Relaxed surfaces of TiInCuS3 (Cmcm)

Miller indices refer to the conventional cell with roughly a = 3.5 Å, b = 13.7 Å, c = 9.3 Å. A slab's termination, or an adsorbate's site, needn't be the most stable one. Unless it was free, the lattice is the bulk crystal's, which may come from another functional.

A (010) slab (4 Cu, 4 In, 12 S and 4 Ti atoms), relaxed in r2SCAN+rVV10:
24
Lattice="3.5385 0 0 0 9.3901 0 0 0 27.9294" pbc="T T F"
In 0 2.348 7.614
S 0 5.08 8.912
S 0 9.005 8.912
S 1.769 2.348 9.766
Cu 0 7.043 9.944
Ti 1.769 4.751 10.569
Ti 1.769 9.334 10.569
Cu 0 2.348 11.234
S 1.769 7.043 11.406
S 0 0.381 12.274
S 0 4.314 12.274
In 0 7.043 13.859
In 1.769 2.348 14.07
S 1.769 5.076 15.655
S 1.769 9.009 15.655
S 0 2.348 16.524
Cu 1.769 7.043 16.696
Ti 0 0.056 17.361
Ti 0 4.639 17.361
Cu 1.769 2.348 17.985
S 0 7.043 18.164
S 1.769 0.385 19.017
S 1.769 4.31 19.017
In 1.769 7.043 20.315

A (010) slab (4 Cu, 4 In, 12 S and 4 Ti atoms), relaxed in r2SCAN+rVV10:
24
Lattice="3.5385 0 0 0 9.3901 0 0 0 28.4398" pbc="T T F"
In 0 7.043 7.703
S 1.769 5.099 9.161
S 1.769 8.986 9.161
S 0 2.348 9.946
Cu 1.769 7.043 10.261
Ti 0 0.064 10.857
Ti 0 4.631 10.857
Cu 1.769 2.348 11.346
S 0 7.043 11.702
S 1.769 0.435 12.526
S 1.769 4.26 12.526
In 1.769 7.043 14.032
In 0 2.348 14.408
S 0 5.13 15.913
S 0 8.955 15.913
S 1.769 2.348 16.737
Cu 0 7.043 17.093
Ti 1.769 4.759 17.583
Ti 1.769 9.326 17.583
Cu 0 2.348 18.179
S 1.769 7.043 18.494
S 0 0.404 19.279
S 0 4.291 19.279
In 1.769 2.348 20.736

A (041) slab (8 Cu, 8 In, 24 S and 8 Ti atoms), relaxed in r2SCAN+rVV10 with the first 24 atoms held:
48
Lattice="3.5385 0 0 1.7692 19.9538 0 0 0 29.5109" pbc="T T F"
Cu 1.769 15.793 11.704
S 1.769 8.796 11.829
Ti 3.538 13.394 11.969
S 1.769 17.992 12.109
Cu 1.769 10.995 12.234
In 3.538 1.165 12.642
S 1.769 14.354 13.415
S 3.538 6.474 13.536
Ti 3.538 8.975 13.556
S 3.538 11.476 13.575
S 1.769 3.596 13.696
In 3.538 16.786 14.469
Cu 1.769 6.955 14.877
S 3.538 19.912 15.002
Ti 3.538 4.556 15.142
S 1.769 9.154 15.282
Cu 1.769 2.157 15.407
In 1.769 12.281 15.815
S 1.769 5.516 16.588
Ti 3.538 0.137 16.728
S 3.538 2.639 16.748
S 1.769 17.59 16.709
S 3.538 14.712 16.869
In 3.538 7.948 17.642
S 3.538 1.678 7.501
In 1.769 14.368 8.382
S 1.769 17.721 8.679
Cu 1.769 19.923 8.949
Ti 1.769 2.198 9.047
S 3.538 3.435 10.234
S 3.538 15.351 10.321
Ti 3.538 17.806 10.348
S 1.769 0.378 10.425
S 1.769 12.463 10.542
In 1.769 5.585 11.309
Cu 3.538 18.071 18.068
S 3.538 10.874 18.254
S 1.769 0.319 18.431
Cu 3.538 13.118 18.428
Ti 1.769 15.58 18.37
In 1.769 3.146 18.871
S 3.538 16.583 19.737
S 1.769 13.642 19.835
Ti 1.769 10.844 20.025
S 1.769 8.446 20.123
Cu 3.538 9.18 21.167
S 3.538 11.32 21.619
In 3.538 14.541 21.783
